Relaxed structures from a DFT study of gaseous GeHFCl; name: chlorofluorogermyl radical

They can include metastable forms and fragments. An ion may have rearranged or come apart. Learned potentials proposed many of the starting structures.

The neutral form of GeHFCl (1 Cl, 1 F, 1 Ge and 1 H atoms, doublet), relaxed in ωB97X-D3(BJ):
4
pbc="F F F"
Ge -0.247 -0.46 -0.024
H -1.228 0.336 0.88
F -0.272 0.336 -1.57
Cl 1.747 -0.212 0.715

The cation of GeHFCl (1 Cl, 1 F, 1 Ge and 1 H atoms, charge +1, singlet), relaxed in ωB97X-D3(BJ):
4
pbc="F F F"
Ge 0.08 0.009 0.098
H 1.243 0.232 1.04
F -1.335 -0.591 0.758
Cl 0.012 0.35 -1.896

The anion of GeHFCl (1 Cl, 1 F, 1 Ge and 1 H atoms, charge -1, singlet), relaxed in ωB97X-D3(BJ):
4
pbc="F F F"
Ge -0.184 0.666 0.352
H 1.205 -0.031 0.802
F -1.199 -0.804 0.749
Cl 0.179 0.169 -1.903
